Relaxed structures: P63/mcm Hf5Si3(10-10) on Pm-3m CuAu3(110)

1 cell of Hf5Si3(10-10) on 2 of CuAu3(110), with [0001] along [1-10]; the film is strained by +3.6% and +1.9% in the plane and −1.4% along its normal. The learned potential PET-MAD placed the film on the substrate, for up to three pairs of terminations. DFT then relaxed up to 6 Å on each side of the interface, with the rest of the substrate held and the rest of the film rigid, and the same atoms of each slab alone.

The interface (30 Au, 10 Cu, 20 Hf and 12 Si atoms), relaxed in r2SCAN+rVV10:
72
Lattice="0 5.6551 0 -7.9975 0 0 0 0 40.32" pbc="T T F"
Au -5.995 4.532 6.907
Au -1.996 4.532 6.907
Au -7.995 2.819 8.002
Au -3.996 2.819 8.002
Cu -7.994 5.654 8.135
Cu -3.996 5.654 8.135
Au -5.996 1.325 9.248
Au -1.998 1.325 9.248
Au -5.999 4.126 9.579
Au -2 4.126 9.579
Au -7.997 0.047 10.876
Au -3.998 0.047 10.876
Cu -3.999 2.774 10.869
Cu 0 2.774 10.869
Au -5.998 1.414 12.293
Au -1.999 1.414 12.293
Au -5.998 4.241 12.293
Au -1.999 4.241 12.293
Cu -3.999 0 13.707
Cu 0 0 13.707
Au -3.999 2.828 13.707
Au 0 2.828 13.707
Au -5.91 1.43 15.136
Au -5.891 4.274 15.111
Au -2.136 4.284 15.14
Au -2.107 1.487 15.225
Au -0.033 5.648 16.324
Cu 0.001 2.895 16.385
Au -3.97 0.084 16.813
Cu -3.991 2.876 16.848
Au -6.302 1.42 17.9
Au -6.176 4.225 17.887
Au -1.793 4.305 17.976
Au -1.53 1.561 18.093
Cu -4.059 4.387 19.307
Au -4.007 1.494 19.413
Au -7.376 2.84 19.972
Cu -0.806 5.642 20.015
Au -6.171 5.589 20.433
Au -2.121 3.178 20.516
Hf -3.095 0.087 21.715
Hf -5.074 2.922 21.687
Hf -0.125 1.471 22.278
Hf -0.11 4.313 22.301
Si -5.654 0.099 22.796
Si -2.529 2.846 22.847
Si -1.691 0.074 24.111
Si -6.509 2.887 24.086
Hf -4.109 1.482 24.514
Hf -4.102 4.312 24.5
Hf -7.134 0.068 25.095
Hf -1.052 2.9 25.115
Si -4.981 0.065 26.75
Hf -2.158 0.068 26.75
Hf -6.045 2.895 26.747
Si -3.224 2.901 26.75
Hf -7.101 0.069 28.43
Hf -1.103 2.896 28.43
Hf -4.102 1.483 28.992
Hf -4.101 4.31 28.991
Si -1.681 0.069 29.375
Si -6.522 2.898 29.373
Si -5.67 0.067 30.825
Si -2.532 2.896 30.826
Hf -0.104 1.482 31.189
Hf -0.104 4.309 31.191
Hf -3.119 0.069 31.802
Hf -5.087 2.895 31.801
Hf -6.303 0.074 33.364
Si -1.028 0.07 33.424
Si -7.179 2.894 33.424
Hf -1.901 2.9 33.368

The strained slab of P63/mcm Hf5Si3(10-10) alone (20 Hf and 12 Si atoms), relaxed in r2SCAN+rVV10:
32
Lattice="0 5.6551 0 -7.9975 0 0 0 0 25.6" pbc="T T F"
Hf -2.969 0.085 7.066
Hf -5.226 2.912 7.065
Si -5.662 0.085 7.497
Hf -0.099 1.498 7.5
Si -2.532 2.912 7.498
Hf -0.098 4.326 7.501
Si -1.628 0.085 9.336
Si -6.567 2.911 9.335
Hf -4.097 1.498 9.585
Hf -4.097 4.326 9.582
Hf -7.045 0.084 10.158
Hf -1.149 2.912 10.159
Si -4.976 0.08 11.889
Hf -2.153 0.083 11.889
Hf -6.04 2.91 11.887
Si -3.219 2.916 11.889
Hf -7.096 0.084 13.569
Hf -1.098 2.911 13.57
Hf -4.097 1.498 14.131
Hf -4.096 4.325 14.13
Si -1.676 0.084 14.514
Si -6.517 2.913 14.512
Si -5.665 0.082 15.965
Si -2.527 2.911 15.965
Hf -0.099 1.497 16.328
Hf -0.099 4.324 16.331
Hf -3.114 0.084 16.941
Hf -5.082 2.91 16.94
Hf -6.298 0.089 18.503
Hf -1.896 2.915 18.508
Si -1.023 0.085 18.563
Si -7.174 2.909 18.563

The interface (30 Au, 10 Cu, 20 Hf and 12 Si atoms), relaxed in r2SCAN+rVV10:
72
Lattice="0 5.6551 0 -7.9975 0 0 0 0 40.32" pbc="T T F"
Au -7.997 5.654 7.188
Au -3.998 5.654 7.188
Cu -7.996 2.828 7.335
Cu -3.998 2.828 7.335
Au -5.998 1.435 8.361
Au -1.999 1.435 8.361
Au -5.997 4.219 8.364
Au -1.999 4.219 8.364
Cu -4.004 0.001 9.907
Cu -0.005 0.001 9.907
Au -3.999 2.828 9.944
Au 0 2.828 9.944
Au -5.999 1.402 11.283
Au -2 1.402 11.283
Au -5.999 4.251 11.284
Au -2 4.251 11.284
Au -3.999 0 12.706
Au 0 0 12.706
Cu -3.999 2.828 12.706
Cu 0 2.828 12.706
Au -5.998 1.414 14.12
Au -1.999 1.414 14.12
Au -5.998 4.241 14.12
Au -1.999 4.241 14.12
Cu -3.998 0.004 15.238
Au -3.995 2.829 15.495
Au -0.003 2.823 15.472
Cu -0.002 0.015 15.552
Au -6.258 1.435 17.102
Au -1.695 4.251 17.116
Au -1.708 1.456 17.215
Au -6.321 4.23 17.193
Au -3.999 5.641 17.674
Cu -4.011 2.856 17.986
Cu -7.986 2.843 18.891
Au -7.969 0.023 19.075
Au -4.992 1.334 19.774
Au -2.95 4.332 19.774
Au -5.964 4.061 20.148
Au -1.983 1.607 20.162
Hf -7.062 1.451 21.485
Hf -0.88 4.234 21.485
Hf -3.971 0.01 22.039
Hf -3.971 2.838 22.01
Si -1.568 1.406 22.558
Si -6.374 4.271 22.551
Si -5.556 1.434 23.84
Si -2.385 4.246 23.839
Hf -7.968 0.012 24.236
Hf -7.97 2.84 24.237
Hf -3.018 1.426 24.849
Hf -4.925 4.253 24.847
Hf -6.025 1.425 26.487
Si -0.851 1.421 26.487
Si -7.091 4.258 26.487
Hf -1.915 4.251 26.485
Hf -2.97 1.425 28.168
Hf -4.97 4.253 28.168
Hf -7.968 0.011 28.728
Hf -7.969 2.84 28.729
Si -5.548 1.426 29.112
Si -2.392 4.255 29.11
Si -1.54 1.423 30.563
Si -6.399 4.253 30.564
Hf -3.971 0.011 30.929
Hf -3.971 2.839 30.927
Hf -6.986 1.426 31.539
Hf -0.957 4.252 31.538
Hf -2.172 1.431 33.101
Hf -5.768 4.257 33.106
Si -4.895 1.426 33.162
Si -3.048 4.251 33.161

The interface (30 Au, 10 Cu, 20 Hf and 12 Si atoms), relaxed in r2SCAN+rVV10:
72
Lattice="0 5.6551 0 -7.9975 0 0 0 0 40.32" pbc="T T F"
Au -5.997 1.36 7.377
Au -1.999 1.36 7.377
Au -5.997 4.301 7.38
Au -1.998 4.301 7.38
Cu -3.999 0.005 8.653
Cu 0 0.005 8.653
Au -3.998 2.829 8.686
Au 0.001 2.829 8.686
Au -5.999 1.426 10.183
Au -2 1.426 10.183
Au -5.999 4.231 10.184
Au -2 4.231 10.184
Au -3.998 0.001 11.564
Au 0 0.001 11.564
Cu -4 2.83 11.57
Cu -0.001 2.83 11.57
Au -5.998 1.414 12.992
Au -1.999 1.414 12.992
Au -5.998 4.241 12.992
Au -1.999 4.241 12.992
Cu -3.999 0 14.405
Cu 0 0 14.405
Au -3.999 2.828 14.405
Au 0 2.828 14.405
Au -5.999 1.386 15.806
Au -1.997 4.265 15.806
Au -2.006 1.455 15.9
Au -5.993 4.195 15.903
Cu -0.001 2.825 17.113
Au -3.998 5.65 17.182
Au 0.001 5.654 17.189
Cu -3.998 2.825 17.254
Au -5.826 1.463 18.657
Au -2.166 4.183 18.657
Au -2.206 1.319 18.885
Au -5.784 4.328 18.895
Au -7.995 2.821 19.732
Cu -7.995 5.648 19.767
Au -3.994 2.819 20.523
Cu -3.991 5.649 20.465
Si -0.984 1.341 21.462
Hf -6.123 1.356 21.478
Si -7.004 4.298 21.461
Hf -1.865 4.283 21.479
Hf -3.043 1.384 23.047
Hf -4.945 4.255 23.046
Hf -7.992 2.819 23.604
Hf -7.992 5.646 23.666
Si -5.57 1.415 24.072
Si -2.417 4.222 24.072
Si -1.572 1.419 25.473
Si -6.415 4.218 25.472
Hf -3.993 2.819 25.88
Hf -3.993 5.646 25.876
Hf -6.993 1.404 26.434
Hf -0.995 4.232 26.432
Si -4.872 1.401 28.116
Hf -2.048 1.405 28.116
Hf -5.936 4.231 28.114
Si -3.114 4.238 28.116
Hf -6.966 1.408 29.808
Hf -1.024 4.234 29.809
Hf -3.995 2.821 30.409
Hf -3.994 5.648 30.409
Si -1.519 1.407 30.673
Si -6.469 4.239 30.67
Si -5.542 1.41 32.39
Si -2.442 4.235 32.393
Hf -7.994 2.821 32.53
Hf -7.993 5.649 32.532
Hf -2.854 1.406 32.959
Hf -5.132 4.241 32.956

The strained slab of P63/mcm Hf5Si3(10-10) alone (20 Hf and 12 Si atoms), relaxed in r2SCAN+rVV10:
32
Lattice="0 5.6551 0 -7.9975 0 0 0 0 25.6" pbc="T T F"
Si -0.88 1.403 7.02
Si -7.107 4.231 7.019
Hf -6.163 1.406 7.098
Hf -1.822 4.232 7.097
Hf -2.996 1.401 8.65
Hf -4.991 4.228 8.65
Hf -7.991 2.816 9.262
Hf -7.993 5.644 9.262
Si -5.553 1.401 9.637
Si -2.435 4.228 9.636
Si -1.566 1.403 11.087
Si -6.419 4.231 11.085
Hf -3.993 2.815 11.474
Hf -3.992 5.643 11.472
Hf -6.991 1.401 12.036
Hf -0.993 4.228 12.034
Si -4.87 1.398 13.718
Hf -2.047 1.401 13.718
Hf -5.935 4.228 13.716
Si -3.113 4.234 13.718
Hf -6.964 1.405 15.409
Hf -1.023 4.231 15.411
Hf -3.994 2.817 16.011
Hf -3.993 5.644 16.011
Si -1.518 1.404 16.275
Si -6.468 4.236 16.272
Si -5.541 1.407 17.992
Si -2.441 4.232 17.995
Hf -7.993 2.818 18.132
Hf -7.991 5.646 18.134
Hf -2.853 1.403 18.561
Hf -5.131 4.237 18.558
